Relaxed point defects in Hf2ON2 (Ibca)

Each is one defect in a periodic cell, named by the atoms that it adds and removes. Nearby atoms may have rearranged, and its site needn't be the most stable one. Unless it was free, the lattice is the bulk crystal's, which may come from another functional.

One N vacancy (Hf32N31O16, net moment 1 μB), relaxed in r2SCAN:
79
Lattice="0 -10.0059 0 0 -10.0059 10.0587 -10.0683 -20.0117 0" pbc="T T T"
Hf -7.545 -20.259 0.007
Hf -2.543 -14.733 0.014
Hf -5.022 -17.522 0.405
Hf 0.001 -2.496 0.418
N -8.537 -23.845 1.097
N -6.571 -18.77 1.132
N -3.584 -16.158 1.13
N -1.526 -11.166 1.123
O -8.939 -26.591 1.233
O -6.062 -21.571 1.234
O -3.983 -13.379 1.232
O -1.008 -8.396 1.244
N -8.828 -21.084 1.507
N -3.789 -18.937 1.501
N -1.231 -13.931 1.507
Hf -9.742 -25.014 2.506
Hf -7.539 -22.518 2.491
Hf -5.331 -20.008 2.524
Hf -2.522 -17.514 2.523
Hf -2.52 -12.519 2.505
Hf -0.305 -10.007 2.515
Hf -7.534 -27.516 2.586
Hf -4.763 -15.03 2.556
N -8.814 -28.921 3.52
N -6.281 -23.942 3.503
N -3.8 -11.094 3.523
N -1.227 -6.084 3.502
O -9.035 -23.425 3.779
O -6.043 -18.489 3.835
O -3.956 -16.638 3.829
O -1.024 -11.595 3.793
N -8.554 -26.177 3.922
N -6.574 -21.2 3.912
N -3.52 -13.873 3.892
N -1.532 -8.841 3.909
Hf -5.038 -22.517 4.6
Hf -0.007 -7.502 4.609
Hf -7.539 -29.752 5.032
Hf -7.548 -24.75 5.026
Hf -2.52 -15.295 5.021
Hf -2.515 -10.28 5.033
Hf -0.001 -12.508 5.446
Hf -5.033 -17.51 5.459
N -8.539 -31.183 6.146
N -1.543 -13.841 6.138
N -6.574 -26.179 6.16
N -3.495 -18.848 6.156
O -9.042 -28.428 6.267
O -6.065 -23.423 6.253
O -4.01 -21.608 6.262
O -1.037 -16.6 6.265
N -8.84 -33.938 6.537
N -1.233 -11.088 6.543
N -6.269 -28.938 6.554
N -3.801 -16.088 6.55
Hf -7.554 -32.505 7.534
Hf -9.756 -30.014 7.545
Hf -7.556 -27.516 7.543
Hf -5.35 -25.016 7.541
Hf -2.522 -22.513 7.544
Hf -4.724 -20.016 7.546
Hf -2.517 -17.506 7.55
Hf -0.327 -14.998 7.541
N -8.847 -26.091 8.532
N -3.808 -23.931 8.549
N -6.27 -21.085 8.558
N -1.227 -18.921 8.554
O -9.035 -31.602 8.824
O -6.08 -26.604 8.847
O -4.008 -18.415 8.826
O -1.038 -13.408 8.821
N -8.534 -28.845 8.946
N -6.577 -23.839 8.914
N -3.499 -21.178 8.943
N -1.542 -16.17 8.96
Hf -10.061 -37.515 9.645
Hf -5.038 -22.525 9.644
Hf -7.575 -25.252 9.995
Hf -2.509 -19.746 10.056
